Relaxed structures: Fm-3m Au(111) on P42/ncm AuI(001)

15 cells of Au(111) on 6 of AuI(001), with [10-1] along [100]; the film is strained by +1.9% and −1.9% in the plane and +0.0% along its normal. The learned potential PET-MAD placed the film on the substrate, for up to three pairs of terminations. DFT then relaxed up to 6 Å on each side of the interface, with the rest of the substrate held and the rest of the film rigid, and the same atoms of each slab alone.

The interface (Au111I36), relaxed in r2SCAN+rVV10:
147
Lattice="-8.5554 0 0 -4.2777 -12.8331 0 0 0 44.8" pbc="T T F"
I -8.555 -10.69 6.942
I -4.277 -10.69 6.942
I -8.555 -6.413 6.942
I -4.277 -6.413 6.942
I -8.555 -2.135 6.942
I -4.277 -2.135 6.942
Au -11.767 -11.761 9.107
Au -7.489 -11.761 9.107
Au -9.621 -9.623 9.108
Au -5.343 -9.623 9.108
Au -7.489 -7.484 9.107
Au -3.212 -7.484 9.107
Au -9.621 -5.345 9.108
Au -5.343 -5.345 9.108
Au -7.489 -3.206 9.107
Au -3.212 -3.206 9.107
Au -5.343 -1.068 9.108
Au -1.066 -1.068 9.108
I -10.694 -8.555 11.268
I -6.417 -8.555 11.268
I -6.417 -4.278 11.268
I -2.139 -4.278 11.268
I -6.417 0 11.268
I -2.139 0 11.268
I -8.555 -10.694 13.975
I -4.278 -10.694 13.975
I -8.555 -6.417 13.975
I -4.278 -6.417 13.975
I -8.555 -2.139 13.975
I -4.278 -2.139 13.975
Au -9.625 -11.764 16.121
Au -5.347 -11.764 16.121
Au -7.486 -9.625 16.121
Au -3.208 -9.625 16.121
Au -9.625 -7.486 16.121
Au -5.347 -7.486 16.121
Au -7.486 -5.347 16.121
Au -3.208 -5.347 16.121
Au -5.347 -3.208 16.121
Au -1.069 -3.208 16.121
Au -7.486 -1.069 16.121
Au -3.208 -1.069 16.121
I -10.694 -8.555 18.267
I -6.417 -8.555 18.267
I -6.417 -4.278 18.267
I -2.139 -4.278 18.267
I -6.417 0 18.267
I -2.139 0 18.267
I -8.577 -10.679 20.977
I -4.287 -10.69 20.98
I -8.514 -6.442 20.973
I -4.236 -6.419 20.982
I -8.568 -2.141 20.982
I -4.312 -2.117 20.984
Au -11.775 -11.763 23.138
Au -7.512 -11.758 23.127
Au -9.637 -9.608 23.142
Au -5.348 -9.609 23.135
Au -7.433 -7.528 23.119
Au -3.168 -7.508 23.132
Au -9.589 -5.363 23.115
Au -5.326 -5.347 23.123
Au -7.459 -3.232 23.105
Au -3.218 -3.196 23.116
Au -5.402 -1.033 23.128
Au -1.109 -1.03 23.099
I -6.401 -8.57 25.329
I -10.648 -8.518 25.332
I -6.411 -4.304 25.289
I -2.085 -4.236 25.254
I -6.479 -0.018 25.325
I -2.193 -0.012 25.292
Au -12.557 -12.15 28.306
Au -9.682 -12.128 28.294
Au -6.849 -12.124 28.317
Au -11.132 -9.593 28.303
Au -8.274 -9.566 28.304
Au -5.408 -9.576 28.314
Au -9.688 -6.994 28.297
Au -6.849 -6.986 28.309
Au -3.999 -7.007 28.308
Au -8.278 -4.439 28.298
Au -5.407 -4.431 28.308
Au -2.577 -4.445 28.311
Au -6.853 -1.879 28.305
Au -3.997 -1.87 28.304
Au -1.136 -1.879 28.308
Au -11.141 -11.242 30.676
Au -8.291 -11.237 30.679
Au -5.439 -11.239 30.684
Au -9.718 -8.672 30.675
Au -6.864 -8.67 30.68
Au -4.01 -8.672 30.683
Au -8.291 -6.105 30.68
Au -5.439 -6.104 30.68
Au -2.585 -6.11 30.678
Au -9.717 -3.543 30.682
Au -6.865 -3.539 30.68
Au -4.011 -3.537 30.682
Au -8.29 -0.973 30.684
Au -5.44 -0.969 30.675
Au -2.586 -0.975 30.679
Au -9.742 -10.339 33.027
Au -6.89 -10.339 33.027
Au -4.038 -10.339 33.027
Au -8.316 -7.772 33.027
Au -5.464 -7.772 33.027
Au -2.612 -7.772 33.027
Au -9.742 -5.206 33.027
Au -6.89 -5.206 33.027
Au -4.038 -5.206 33.027
Au -8.316 -2.639 33.027
Au -5.464 -2.639 33.027
Au -2.612 -2.639 33.027
Au -6.89 -0.073 33.027
Au -4.038 -0.073 33.027
Au -1.186 -0.073 33.027
Au -9.74 -12.043 35.396
Au -6.888 -12.043 35.396
Au -4.037 -12.043 35.396
Au -11.166 -9.476 35.396
Au -8.314 -9.476 35.396
Au -5.463 -9.476 35.396
Au -9.74 -6.91 35.396
Au -6.888 -6.91 35.396
Au -4.037 -6.91 35.396
Au -8.314 -4.343 35.396
Au -5.463 -4.343 35.396
Au -2.611 -4.343 35.396
Au -6.888 -1.776 35.396
Au -4.037 -1.776 35.396
Au -1.185 -1.776 35.396
Au -11.164 -11.174 37.823
Au -8.312 -11.174 37.823
Au -5.46 -11.174 37.823
Au -9.738 -8.608 37.823
Au -6.886 -8.608 37.823
Au -4.034 -8.608 37.823
Au -8.312 -6.041 37.823
Au -5.46 -6.041 37.823
Au -2.608 -6.041 37.823
Au -6.886 -3.474 37.823
Au -4.034 -3.474 37.823
Au -1.182 -3.474 37.823
Au -8.312 -0.908 37.823
Au -5.46 -0.908 37.823
Au -2.608 -0.908 37.823

The strained slab of Fm-3m Au(111) alone (Au75), relaxed in r2SCAN+rVV10:
75
Lattice="-8.5554 0 0 -4.2777 -12.8331 0 0 0 23.04" pbc="T T F"
Au -12.524 -12.154 6.806
Au -9.672 -12.154 6.806
Au -6.82 -12.154 6.806
Au -11.099 -9.587 6.806
Au -8.247 -9.587 6.806
Au -5.395 -9.588 6.806
Au -9.673 -7.021 6.806
Au -6.821 -7.02 6.806
Au -3.969 -7.021 6.806
Au -8.247 -4.454 6.806
Au -5.395 -4.454 6.806
Au -2.543 -4.454 6.806
Au -6.82 -1.887 6.806
Au -3.968 -1.887 6.806
Au -1.116 -1.887 6.806
Au -11.106 -11.257 9.181
Au -8.255 -11.257 9.181
Au -5.403 -11.256 9.181
Au -9.681 -8.69 9.181
Au -6.829 -8.69 9.181
Au -3.977 -8.69 9.181
Au -8.255 -6.123 9.181
Au -5.403 -6.123 9.181
Au -2.551 -6.123 9.181
Au -9.681 -3.556 9.181
Au -6.829 -3.556 9.181
Au -3.977 -3.556 9.181
Au -8.254 -0.99 9.181
Au -5.402 -0.99 9.181
Au -2.551 -0.989 9.181
Au -9.702 -10.36 11.527
Au -6.85 -10.36 11.527
Au -3.999 -10.36 11.527
Au -11.128 -7.793 11.527
Au -8.276 -7.793 11.527
Au -5.424 -7.793 11.527
Au -9.702 -5.227 11.527
Au -6.85 -5.227 11.527
Au -3.999 -5.227 11.527
Au -8.276 -2.66 11.527
Au -5.424 -2.66 11.527
Au -2.573 -2.66 11.527
Au -6.85 -0.093 11.527
Au -3.999 -0.093 11.527
Au -1.147 -0.093 11.527
Au -12.553 -12.063 13.896
Au -9.701 -12.063 13.896
Au -6.849 -12.063 13.896
Au -11.127 -9.497 13.896
Au -8.275 -9.497 13.896
Au -5.423 -9.497 13.896
Au -9.701 -6.93 13.896
Au -6.849 -6.93 13.896
Au -3.997 -6.93 13.896
Au -8.275 -4.364 13.896
Au -5.423 -4.364 13.896
Au -2.571 -4.364 13.896
Au -6.849 -1.797 13.896
Au -3.997 -1.797 13.896
Au -1.145 -1.797 13.896
Au -11.124 -11.195 16.322
Au -8.273 -11.195 16.322
Au -5.421 -11.195 16.322
Au -9.698 -8.629 16.322
Au -6.847 -8.629 16.322
Au -3.995 -8.629 16.322
Au -8.273 -6.062 16.322
Au -5.421 -6.062 16.322
Au -2.569 -6.062 16.322
Au -9.698 -3.495 16.322
Au -6.847 -3.495 16.322
Au -3.995 -3.495 16.322
Au -8.273 -0.929 16.322
Au -5.421 -0.929 16.322
Au -2.569 -0.929 16.322
